Relaxed structures from a DFT study of a Ga dangling bond (backed by three N) near the interface of SiO2 on the polar faces of GaN

They can include metastable forms and reference structures, such as a clean host or a free molecule. Learned potentials proposed many of the starting structures, and made any amorphous part.

A reaction's end (Ga79H7N75O73Si33, net moment 1 μB), relaxed in r2SCAN:
267
Lattice="11.4786 0 0 -0.4415 11.4701 0 0.483 -0.349 25.1699" pbc="T T T"
N 2.3 8.864 0.436
N 8.456 7.217 0.511
N 4.59 11.129 0.604
N 9.378 4.197 0.7
N 6.246 4.896 0.745
N 3.219 5.748 0.717
N 0.114 6.496 0.716
N 5.408 8.026 0.688
N 1.886 0.477 0.846
N 1.006 3.483 0.848
N 10.706 9.578 0.826
N 7.718 10.369 0.844
N 10.311 1.202 0.906
N 7.194 1.94 0.897
N 4.106 2.737 0.966
Ga 4.069 9.362 1.219
Ga 8.011 5.447 1.269
Ga 1.877 7.077 1.265
Ga 10.25 7.75 1.255
Ga 7.195 8.562 1.327
Ga 1.026 10.105 1.318
Ga 6.755 0.127 1.387
Ga 3.715 0.897 1.352
Ga 8.974 2.446 1.438
Ga 2.759 4.011 1.437
Ga 11.119 4.754 1.362
Ga 4.994 6.217 1.373
Ga 0.56 1.718 1.501
Ga 5.876 3.2 1.525
Ga 9.451 10.903 1.495
N 1.894 7.058 3.249
N 10.247 7.787 3.244
N 4.087 9.329 3.22
N 6.748 0.132 3.346
N 3.674 0.902 3.332
N 11.142 4.735 3.32
N 8.055 5.507 3.258
N 4.982 6.267 3.313
N 7.186 8.547 3.279
N 1.018 10.082 3.28
N 0.579 1.689 3.421
N 8.948 2.449 3.39
N 5.864 3.202 3.439
N 2.762 3.989 3.369
N 9.414 10.857 3.418
Ga 3.212 5.782 3.948
Ga 0.116 6.534 3.905
Ga 8.503 7.272 3.937
Ga 5.409 8.061 3.923
Ga 2.344 8.827 3.93
Ga 10.739 9.551 3.948
Ga 1.908 0.388 3.967
Ga 10.284 1.181 4.026
Ga 7.187 1.911 4.011
Ga 4.079 2.69 4.003
Ga 0.995 3.486 3.998
Ga 9.371 4.251 3.965
Ga 6.311 5.008 3.982
Ga 7.632 10.326 3.972
Ga 4.54 11.09 3.961
N 1.892 0.387 5.921
N 7.171 1.921 5.947
N 0.994 3.468 5.93
N 9.368 4.251 5.916
N 6.301 5.008 5.929
N 3.226 5.769 5.895
N 0.124 6.528 5.878
N 8.502 7.283 5.901
N 5.423 8.056 5.896
N 2.347 8.835 5.893
N 10.745 9.563 5.901
N 7.633 10.329 5.928
N 4.543 11.096 5.925
N 10.284 1.169 5.972
N 4.074 2.699 5.953
Ga 8.937 2.457 6.54
Ga 11.145 4.737 6.533
Ga 1.904 7.044 6.506
Ga 10.268 7.796 6.538
Ga 9.412 10.824 6.548
Ga 6.753 0.133 6.571
Ga 3.649 0.898 6.558
Ga 0.592 1.678 6.569
Ga 5.855 3.222 6.557
Ga 2.748 4 6.558
Ga 8.051 5.515 6.593
Ga 4.981 6.278 6.573
Ga 7.185 8.552 6.571
Ga 4.109 9.316 6.574
Ga 1.013 10.086 6.577
N 1.929 7.046 8.434
N 6.763 0.138 8.528
N 3.642 0.902 8.51
N 0.606 1.669 8.526
N 8.92 2.454 8.468
N 5.843 3.228 8.505
N 2.717 4.011 8.499
N 11.14 4.716 8.477
N 4.988 6.274 8.537
N 10.261 7.799 8.493
N 7.197 8.557 8.537
N 4.126 9.316 8.549
N 9.433 10.811 8.498
N 8.032 5.509 8.558
N 1.015 10.092 8.556
Ga 10.267 1.173 9.02
Ga 0.159 6.522 9.003
Ga 7.163 1.948 9.135
Ga 4.049 2.729 9.067
Ga 9.372 4.22 9.132
Ga 2.334 8.795 9.146
Ga 4.544 11.131 9.13
Ga 1.907 0.397 9.232
Ga 0.976 3.46 9.189
Ga 6.263 4.984 9.24
Ga 3.213 5.773 9.181
Ga 8.511 7.284 9.201
Ga 5.459 8.028 9.209
Ga 10.746 9.543 9.21
Ga 7.673 10.341 9.171
N 10.232 1.184 10.898
N 0.225 6.522 10.868
N 3.987 2.759 10.951
N 7.125 1.955 11.084
N 9.357 4.205 11.07
N 3.226 5.766 11.105
N 2.373 8.798 11.096
N 7.74 10.366 11.12
N 4.535 11.151 11.114
N 0.901 3.43 11.214
N 8.509 7.269 11.18
N 5.486 8.052 11.229
N 1.928 0.406 11.291
N 6.215 4.955 11.253
N 10.791 9.487 11.253
Ga 4.128 9.341 11.487
Ga 11.105 4.843 11.606
Ga 6.799 0.159 11.706
Ga 3.748 1.048 11.745
Ga 0.433 1.574 11.71
Ga 8.921 2.416 11.67
Ga 5.719 3.119 11.728
Ga 10.349 7.595 11.673
Ga 9.538 10.908 11.684
Ga 2.719 3.999 11.797
Ga 8.016 5.448 11.77
Ga 1.893 6.999 11.791
Ga 7.272 8.617 11.891
Ga 1.096 10.033 11.924
Ga 4.915 6.268 11.959
O 10.63 6.042 13.057
O 10.962 0.33 13.191
O 4.884 2.04 13.209
H 2.737 3.933 13.321
H 1.679 6.931 13.3
O 6.648 -0.165 13.447
O 8.937 1.992 13.434
O 8.18 5.295 13.56
O 7.411 8.936 13.685
O 1.471 9.768 13.67
O 4.816 6.385 13.785
Si 9.601 5.58 14.242
Si 9.824 0.931 14.258
Si 7.078 10.355 14.407
Si 4.965 2.419 14.814
O 8.502 11.121 14.752
O 6.061 3.635 14.873
O 3.165 8.074 14.913
Si 2.39 9.493 14.95
O 10.141 4.256 14.97
O 3.552 10.641 14.963
Si 3.945 6.671 15.117
O 3.515 2.899 15.341
O 2.844 5.472 15.307
O 9.608 6.842 15.259
O 10.579 1.684 15.472
O 5.445 1.195 15.744
O 0.988 3.492 15.669
O 6.107 10.233 15.714
Si 10.899 3.209 15.935
Si 2.498 4.017 15.926
O 7.371 5.841 16.03
Si 4.745 11.076 15.98
Si 6.782 4.312 16.163
O 1.54 9.566 16.311
H 0.508 6.297 16.401
Si 8.516 6.951 16.433
O 4.796 6.786 16.534
O 7.912 3.296 16.702
O 8.184 8.528 16.656
O 10.502 9.876 16.858
O 5.627 4.439 17.301
O 10.36 3.356 17.475
O 2.619 4.116 17.513
Si 0.496 9.602 17.515
Si 9.02 9.655 17.489
O 4.238 10.802 17.491
O 8.109 10.98 17.68
Si 5.277 5.934 17.852
O 9.122 6.475 17.857
Si 8.828 3.207 18.046
O 0.523 8.186 18.323
O 0.913 10.811 18.53
O 6.609 6.432 18.683
O 8.581 1.824 18.828
Si 2.748 4.87 18.917
O 4.066 5.822 18.912
Si 4.879 -0.173 19.021
Si 8.011 0.323 18.992
O 9.371 9.198 19.011
O 6.42 0.286 19.145
O 8.364 4.368 19.088
Si 8.145 5.977 19.056
O 1.461 5.808 19.204
O 3.986 1.161 19.272
Si 0.998 7.307 19.604
O 2.905 3.661 19.957
O 4.031 10.054 20.008
Si 1.196 -0.133 20.064
O 2.282 8.046 20.249
O 1.646 1.407 20.292
Si 3.127 2.103 20.286
O 8.148 11.083 20.338
Si 9.431 10.107 20.36
O 8.609 6.629 20.451
O 10.695 11.105 20.482
O 11.241 7.14 20.66
Si 2.877 9.382 20.944
O 1.682 10.465 21.054
Si 9.775 7.37 21.299
O 9.482 8.955 21.479
O 3.969 2.196 21.661
O 5.351 0.039 22.331
O 3.253 8.942 22.47
Si 4.836 1.48 22.801
O 9.663 6.757 22.822
O 5.736 8.964 23.405
O 4.92 4.473 23.506
O 11.064 4.595 23.539
O 1.127 7.654 23.503
O 6.052 2.241 23.569
O 9.779 2.234 23.616
O 8.365 4.421 23.63
O 2.328 5.048 23.559
O 1.12 1.197 23.727
O 6.975 6.567 23.653
O 7.79 -0.241 23.801
O 4.278 6.915 23.798
O 8.324 8.641 23.83
Si 2.292 8.71 23.777
Ga 5.602 10.704 23.779
O 9.914 10.658 23.823
O 3.699 1.042 23.944
Ga 0.763 5.905 23.924
Si 8.53 7.055 23.94
O 1.641 10.207 23.871
Si 9.793 3.773 24.045
Ga 6.606 4.008 23.965
Ga 10.856 0.899 24.102
Si 3.777 5.387 24.089
Si 5.737 7.564 24.086
Si 8.447 10.175 24.242
Si 2.312 0.287 24.255
H 7.648 1.558 25.041
H 1.499 3.081 24.995
H 11.134 9.35 24.979
H 4.668 2.411 25.12

A reaction's end (Ga79H7N75O73Si33, net moment 1 μB), relaxed in HSE06:
267
Lattice="11.4786 0 0 -0.4415 11.4701 0 0.483 -0.349 25.1699" pbc="T T T"
N 2.31 8.862 0.446
N 8.464 7.22 0.515
N 4.599 11.129 0.618
N 9.386 4.199 0.708
N 3.228 5.747 0.724
N 0.124 6.495 0.727
N 5.416 8.025 0.699
N 6.252 4.894 0.751
N 10.715 9.579 0.833
N 1.895 0.474 0.855
N 10.317 1.204 0.914
N 7.201 1.94 0.908
N 1.014 3.483 0.858
N 7.725 10.367 0.858
N 4.115 2.735 0.973
Ga 4.078 9.362 1.227
Ga 8.018 5.448 1.27
Ga 1.886 7.077 1.272
Ga 10.26 7.751 1.261
Ga 7.203 8.561 1.332
Ga 1.035 10.102 1.322
Ga 6.763 0.129 1.395
Ga 3.723 0.897 1.361
Ga 8.982 2.448 1.443
Ga 2.768 4.009 1.443
Ga 11.127 4.754 1.37
Ga 5.002 6.215 1.377
Ga 0.568 1.717 1.504
Ga 5.883 3.2 1.531
Ga 9.461 10.904 1.5
N 10.254 7.788 3.248
N 4.094 9.33 3.225
N 3.682 0.903 3.338
N 11.15 4.737 3.325
N 8.063 5.509 3.259
N 4.989 6.269 3.316
N 1.902 7.06 3.253
N 7.194 8.548 3.283
N 1.026 10.082 3.283
N 6.756 0.134 3.351
N 0.586 1.691 3.422
N 8.956 2.452 3.393
N 5.872 3.205 3.442
N 2.77 3.991 3.374
N 9.422 10.859 3.421
Ga 0.124 6.536 3.908
Ga 8.51 7.273 3.94
Ga 5.417 8.062 3.924
Ga 2.352 8.828 3.933
Ga 10.746 9.553 3.948
Ga 1.914 0.39 3.965
Ga 10.292 1.184 4.027
Ga 7.196 1.914 4.011
Ga 4.087 2.693 4.004
Ga 1.002 3.488 4
Ga 9.379 4.255 3.966
Ga 6.319 5.011 3.981
Ga 3.219 5.784 3.951
Ga 7.64 10.327 3.972
Ga 4.548 11.091 3.961
N 1.897 0.391 5.917
N 7.181 1.926 5.945
N 1.001 3.473 5.93
N 9.376 4.256 5.916
N 6.309 5.014 5.926
N 3.232 5.774 5.896
N 0.131 6.532 5.88
N 8.51 7.286 5.902
N 5.43 8.058 5.894
N 2.354 8.837 5.894
N 10.75 9.565 5.9
N 7.64 10.332 5.925
N 4.55 11.098 5.922
N 10.291 1.174 5.972
N 4.082 2.703 5.953
Ga 3.655 0.9 6.548
Ga 8.945 2.464 6.538
Ga 5.865 3.227 6.549
Ga 11.153 4.743 6.534
Ga 1.909 7.048 6.507
Ga 10.275 7.799 6.538
Ga 9.419 10.829 6.543
Ga 6.761 0.138 6.563
Ga 0.6 1.683 6.566
Ga 2.754 4.005 6.554
Ga 8.058 5.518 6.592
Ga 4.988 6.281 6.57
Ga 7.192 8.556 6.567
Ga 4.118 9.319 6.568
Ga 1.018 10.091 6.57
N 1.932 7.053 8.437
N 6.771 0.146 8.517
N 3.647 0.902 8.496
N 0.614 1.677 8.523
N 8.929 2.464 8.465
N 5.855 3.236 8.493
N 2.725 4.018 8.495
N 11.149 4.723 8.479
N 4.992 6.278 8.534
N 10.268 7.803 8.492
N 7.201 8.564 8.529
N 4.135 9.32 8.541
N 1.017 10.1 8.543
N 9.438 10.819 8.491
N 8.037 5.513 8.555
Ga 10.275 1.181 9.009
Ga 4.061 2.729 9.04
Ga 0.164 6.528 9.009
Ga 7.171 1.955 9.123
Ga 9.38 4.23 9.132
Ga 2.339 8.809 9.13
Ga 4.553 11.139 9.114
Ga 1.913 0.4 9.221
Ga 0.985 3.468 9.186
Ga 6.268 4.99 9.237
Ga 3.218 5.779 9.177
Ga 8.512 7.29 9.192
Ga 5.466 8.031 9.201
Ga 10.75 9.551 9.201
Ga 7.678 10.348 9.159
N 10.241 1.198 10.886
N 4.009 2.749 10.916
N 0.223 6.535 10.881
N 7.133 1.963 11.07
N 9.366 4.218 11.074
N 3.231 5.77 11.11
N 2.381 8.835 11.076
N 7.745 10.379 11.105
N 4.545 11.159 11.093
N 0.911 3.443 11.211
N 6.217 4.961 11.25
N 8.499 7.28 11.161
N 5.485 8.057 11.222
N 10.788 9.501 11.236
N 1.934 0.414 11.281
Ga 4.139 9.354 11.46
Ga 11.111 4.863 11.614
Ga 6.805 0.169 11.69
Ga 3.756 1.051 11.719
Ga 0.443 1.587 11.686
Ga 8.927 2.426 11.654
Ga 5.724 3.121 11.709
Ga 10.334 7.618 11.67
Ga 9.541 10.922 11.666
Ga 2.747 3.986 11.767
Ga 8.02 5.461 11.768
Ga 1.903 7.034 11.796
Ga 7.272 8.63 11.87
Ga 1.09 10.042 11.913
Ga 4.916 6.275 11.965
O 10.522 6.135 13.027
O 10.951 0.342 13.176
O 4.878 2.033 13.191
H 2.924 3.827 13.277
O 6.64 -0.177 13.425
O 8.93 1.995 13.414
O 8.149 5.281 13.564
H 1.054 5.366 13.63
H 1 4.622 13.689
O 7.42 8.946 13.663
O 1.446 9.749 13.662
O 4.795 6.385 13.795
Si 9.813 0.938 14.238
Si 9.561 5.601 14.239
Si 7.077 10.357 14.386
O 8.492 11.132 14.732
Si 4.937 2.387 14.8
O 6.019 3.611 14.892
O 10.175 4.283 14.932
O 3.044 7.983 14.885
Si 2.351 9.443 14.941
O 3.557 10.539 14.965
Si 3.912 6.639 15.121
O 3.484 2.842 15.347
O 2.852 5.411 15.332
O 9.578 6.823 15.295
O 10.555 1.699 15.454
O 5.404 1.148 15.709
O 0.974 3.469 15.728
O 6.113 10.222 15.695
Si 10.871 3.218 15.93
Si 2.496 3.966 15.96
O 7.33 5.832 16.039
Si 4.736 11.032 15.967
Si 6.737 4.305 16.17
O 1.51 9.548 16.304
O 4.754 6.79 16.542
Si 8.477 6.931 16.456
O 7.868 3.295 16.71
O 8.156 8.507 16.685
O 10.479 9.841 16.855
O 5.586 4.443 17.304
O 10.31 3.367 17.458
O 2.624 4.077 17.54
Si 0.471 9.567 17.51
Si 9.003 9.635 17.498
O 4.245 10.78 17.486
O 8.102 10.963 17.686
Si 5.242 5.935 17.857
O 9.08 6.446 17.874
Si 8.789 3.201 18.047
O 0.513 8.142 18.3
O 0.882 10.772 18.529
O 6.573 6.42 18.693
O 8.555 1.812 18.817
Si 2.735 4.846 18.936
O 4.038 5.814 18.921
Si 4.874 -0.199 19.017
Si 8.002 0.308 18.992
O 9.368 9.194 19.017
O 8.323 4.349 19.102
Si 8.104 5.957 19.072
O 6.414 0.253 19.153
O 1.441 5.777 19.212
O 3.988 1.138 19.27
Si 0.976 7.279 19.594
O 2.901 3.639 19.975
O 4.016 10.029 19.999
Si 1.187 -0.158 20.057
O 2.254 8.025 20.237
O 1.649 1.378 20.275
Si 3.127 2.077 20.284
O 8.149 11.084 20.338
Si 9.425 10.102 20.363
O 8.579 6.615 20.458
O 10.691 11.092 20.492
O 11.212 7.125 20.644
Si 2.862 9.353 20.933
O 1.673 10.44 21.042
Si 9.752 7.359 21.293
O 9.465 8.944 21.474
O 3.965 2.168 21.658
O 5.359 0.04 22.354
O 3.243 8.914 22.455
Si 4.837 1.478 22.808
O 9.646 6.759 22.818
O 5.729 8.966 23.425
O 4.936 4.498 23.506
O 1.137 7.652 23.527
O 9.801 2.244 23.623
O 6.041 2.254 23.57
O 8.371 4.419 23.646
O 11.063 4.612 23.551
O 2.341 5.049 23.571
O 1.129 1.182 23.745
O 6.977 6.573 23.666
O 7.795 -0.241 23.827
O 4.278 6.925 23.82
O 8.32 8.645 23.843
Si 2.309 8.7 23.784
Ga 5.611 10.705 23.797
O 9.914 10.658 23.845
Ga 0.778 5.903 23.938
Si 8.53 7.06 23.947
O 1.679 10.205 23.878
O 3.705 1.048 23.955
Ga 6.611 4.012 23.969
Ga 10.862 0.899 24.11
Si 9.801 3.78 24.054
Si 3.788 5.394 24.099
Si 5.741 7.566 24.101
Si 2.326 0.282 24.268
Si 8.451 10.174 24.262
H 1.508 3.08 25.006
H 11.142 9.351 24.989
H 7.656 1.555 25.054
H 4.675 2.402 25.129

A reaction's end (Ga79H7N75O73Si33, net moment 1 μB), relaxed in HSE06:
267
Lattice="11.4786 0 0 -0.4415 11.4701 0 0.483 -0.349 25.1699" pbc="T T T"
N 2.312 8.882 0.444
N 8.466 7.238 0.516
N 4.604 11.148 0.616
N 9.39 4.215 0.706
N 6.257 4.911 0.748
N 3.233 5.764 0.722
N 0.127 6.512 0.727
N 5.42 8.046 0.697
N 10.719 9.598 0.832
N 1.9 0.492 0.856
N 10.322 1.221 0.913
N 7.207 1.956 0.906
N 1.02 3.5 0.857
N 7.729 10.387 0.857
N 4.122 2.752 0.971
Ga 4.082 9.383 1.224
Ga 8.022 5.464 1.266
Ga 1.891 7.095 1.266
Ga 10.264 7.77 1.259
Ga 7.207 8.581 1.332
Ga 1.038 10.121 1.323
Ga 6.767 0.146 1.398
Ga 3.729 0.914 1.36
Ga 8.986 2.464 1.441
Ga 2.775 4.025 1.438
Ga 11.132 4.77 1.368
Ga 5.009 6.234 1.372
Ga 0.572 1.735 1.503
Ga 5.891 3.217 1.529
Ga 9.464 10.922 1.5
N 1.91 7.081 3.246
N 10.261 7.811 3.246
N 4.102 9.351 3.224
N 3.689 0.92 3.336
N 11.156 4.755 3.325
N 8.071 5.526 3.256
N 5.001 6.288 3.311
N 7.202 8.569 3.283
N 1.031 10.102 3.284
N 6.764 0.152 3.356
N 0.594 1.709 3.422
N 8.964 2.467 3.391
N 5.884 3.221 3.441
N 2.78 4.008 3.371
N 9.429 10.878 3.422
Ga 3.229 5.806 3.938
Ga 0.131 6.558 3.895
Ga 8.517 7.29 3.935
Ga 5.425 8.082 3.92
Ga 2.359 8.85 3.931
Ga 1.922 0.408 3.967
Ga 10.3 1.202 4.028
Ga 7.207 1.932 4.017
Ga 4.1 2.707 3.999
Ga 1.012 3.505 3.996
Ga 9.383 4.268 3.964
Ga 6.329 5.028 3.979
Ga 10.753 9.575 3.952
Ga 7.65 10.347 3.977
Ga 4.555 11.111 3.965
N 1.908 0.411 5.918
N 4.101 2.714 5.947
N 1.014 3.493 5.928
N 9.381 4.265 5.914
N 6.321 5.028 5.925
N 3.247 5.801 5.88
N 0.141 6.558 5.864
N 8.518 7.3 5.897
N 5.441 8.082 5.89
N 2.363 8.861 5.892
N 10.76 9.592 5.906
N 7.654 10.352 5.933
N 4.558 11.12 5.929
N 10.304 1.192 5.973
N 7.2 1.943 5.954
Ga 2.782 4.027 6.524
Ga 11.156 4.77 6.505
Ga 1.92 7.068 6.492
Ga 10.282 7.821 6.527
Ga 6.77 0.157 6.567
Ga 3.659 0.92 6.561
Ga 0.609 1.698 6.566
Ga 8.965 2.472 6.559
Ga 5.88 3.241 6.555
Ga 8.07 5.532 6.591
Ga 5.004 6.302 6.558
Ga 7.204 8.573 6.563
Ga 4.127 9.339 6.569
Ga 1.03 10.114 6.579
Ga 9.431 10.857 6.561
N 11.147 4.76 8.441
N 1.943 7.071 8.42
N 6.777 0.163 8.521
N 3.643 0.924 8.514
N 0.632 1.704 8.525
N 8.961 2.461 8.494
N 5.873 3.245 8.503
N 2.769 4.046 8.453
N 5.02 6.299 8.518
N 10.271 7.826 8.476
N 7.216 8.578 8.526
N 4.145 9.338 8.543
N 9.453 10.852 8.515
N 8.054 5.524 8.558
N 1.032 10.125 8.555
Ga 4.072 2.748 9.049
Ga 0.17 6.556 8.985
Ga 10.323 1.201 9.089
Ga 7.192 1.964 9.137
Ga 1.013 3.513 9.078
Ga 9.399 4.238 9.131
Ga 3.245 5.805 9.147
Ga 2.35 8.821 9.128
Ga 4.555 11.161 9.117
Ga 6.283 5.004 9.233
Ga 8.527 7.304 9.189
Ga 5.481 8.049 9.194
Ga 10.762 9.566 9.194
Ga 7.683 10.363 9.154
Ga 1.906 0.43 9.273
N 4.011 2.771 10.933
N 0.226 6.594 10.853
N 10.322 1.188 10.975
N 1.037 3.814 11.01
N 7.162 1.966 11.087
N 9.385 4.21 11.077
N 3.284 5.825 11.065
N 2.405 8.806 11.076
N 7.726 10.374 11.1
N 4.54 11.179 11.091
N 6.233 4.969 11.249
N 8.517 7.283 11.17
N 5.503 8.075 11.216
N 10.798 9.502 11.216
N 1.931 0.39 11.325
Ga 4.152 9.37 11.454
Ga 11.088 4.934 11.601
Ga 6.8 0.174 11.702
Ga 3.744 1.065 11.742
Ga 8.972 2.407 11.688
Ga 5.745 3.123 11.71
Ga 10.346 7.646 11.656
Ga 9.503 10.874 11.661
Ga 2.814 4.072 11.768
Ga 8.034 5.457 11.762
Ga 1.921 7.015 11.759
Ga 7.273 8.63 11.879
Ga 1.115 10 11.897
Ga 4.945 6.303 11.957
Ga 0.404 1.345 12.113
H 0.689 2.55 13.041
O 10.634 6.073 13.068
O 4.876 2.042 13.19
O 10.795 0.077 13.278
H 2.793 3.985 13.289
H 1.708 6.893 13.269
O 8.901 1.905 13.432
O 6.146 11.244 13.422
O 8.197 5.301 13.55
O 7.412 8.937 13.675
O 1.419 9.694 13.653
O 4.771 6.398 13.782
Si 9.611 5.568 14.245
Si 9.728 0.846 14.309
Si 6.997 10.319 14.419
Si 4.932 2.398 14.798
O 6.034 3.605 14.885
O 10.14 4.22 14.94
Si 2.321 9.454 14.949
O 8.351 11.127 14.883
O 3.118 8.05 14.955
O 3.454 10.627 14.969
Si 3.904 6.649 15.123
O 3.481 2.885 15.312
O 2.8 5.45 15.303
O 9.613 6.791 15.301
O 10.557 1.636 15.45
O 5.387 1.156 15.713
O 0.96 3.465 15.699
O 5.987 10.159 15.688
Si 10.87 3.162 15.916
Si 2.47 3.993 15.923
O 7.353 5.797 16.035
Si 4.66 11.047 15.97
Si 6.754 4.276 16.174
O 1.455 9.54 16.295
Si 8.495 6.902 16.449
O 4.762 6.734 16.538
O 7.877 3.254 16.706
O 8.145 8.475 16.665
O 10.437 9.853 16.866
O 5.606 4.403 17.313
O 10.32 3.305 17.452
O 2.619 4.093 17.505
Si 0.432 9.577 17.512
Si 8.96 9.616 17.494
O 4.183 10.8 17.492
O 8.03 10.922 17.695
Si 5.248 5.893 17.86
O 9.089 6.433 17.875
Si 8.798 3.161 18.044
O 0.482 8.16 18.315
O 0.854 10.788 18.521
O 6.58 6.384 18.694
O 8.547 1.778 18.82
Si 2.717 4.841 18.912
O 4.042 5.78 18.924
Si 4.833 -0.188 19.021
Si 7.961 0.286 19
O 9.325 9.17 19.013
O 8.343 4.321 19.09
Si 8.114 5.928 19.068
O 6.373 0.263 19.157
O 1.431 5.785 19.177
O 3.949 1.147 19.277
Si 0.964 7.278 19.587
O 2.842 3.631 19.954
O 3.982 10.04 20.003
Si 1.15 -0.166 20.057
O 2.251 8.009 20.233
O 1.617 1.364 20.305
Si 3.088 2.08 20.292
O 8.104 11.053 20.344
Si 9.389 10.082 20.355
O 8.585 6.581 20.46
O 10.648 11.084 20.473
O 11.212 7.111 20.649
Si 2.835 9.347 20.929
O 1.623 10.409 21.035
Si 9.749 7.343 21.291
O 9.451 8.927 21.466
O 3.942 2.189 21.657
O 5.351 0.062 22.35
O 3.231 8.922 22.451
Si 4.827 1.5 22.801
O 9.645 6.763 22.823
O 5.727 8.987 23.422
O 4.939 4.52 23.5
O 1.128 7.673 23.535
O 6.036 2.275 23.559
O 9.801 2.258 23.623
O 8.373 4.432 23.645
O 11.068 4.623 23.55
O 2.344 5.072 23.569
O 1.13 1.201 23.747
O 6.979 6.592 23.666
O 7.797 -0.224 23.823
O 4.281 6.946 23.82
Si 2.304 8.718 23.785
O 8.322 8.662 23.843
Ga 5.612 10.728 23.789
O 9.916 10.674 23.841
Ga 0.778 5.92 23.936
Si 8.531 7.077 23.949
O 1.681 10.226 23.877
O 3.704 1.07 23.957
Ga 6.612 4.029 23.964
Ga 10.865 0.914 24.108
Si 9.803 3.795 24.052
Si 3.791 5.414 24.096
Si 5.744 7.588 24.099
Si 2.328 0.302 24.269
Si 8.453 10.193 24.26
H 1.512 3.095 25.006
H 11.146 9.37 24.988
H 7.663 1.569 25.052
H 4.685 2.416 25.127
